Relaxed structures: PtIn2 with Au on 2 of 7 Pt sites

The cell and atoms relaxed within their starting symmetry. The learned potential PET-MAD chose the sites of any additives.

The crystal (Au2In14Pt5), relaxed in r2SCAN:
{"group": "P-1", "cell": {"a": 7.891, "b": 7.896, "c": 7.896, "alpha": 99.53, "beta": 99.63, "gamma": 99.52}, "sites": [["Au", "2i", 0.2148, 0.3575, 0.4287], ["In", "2i", 0.0397, 0.8963, 0.8263], ["In", "2i", 0.1096, 0.6852, 0.4625], ["In", "2i", 0.1781, 0.467, 0.1001], ["In", "2i", 0.2521, 0.2469, 0.7563], ["In", "2i", 0.3234, 0.0305, 0.3911], ["In", "2i", 0.393, 0.8234, 0.0366], ["In", "2i", 0.4632, 0.6112, 0.6864], ["Pt", "1e", 0.5, 0.5, 0], ["Pt", "2i", 0.0714, 0.7857, 0.1426], ["Pt", "2i", 0.3565, 0.9285, 0.7139]]}
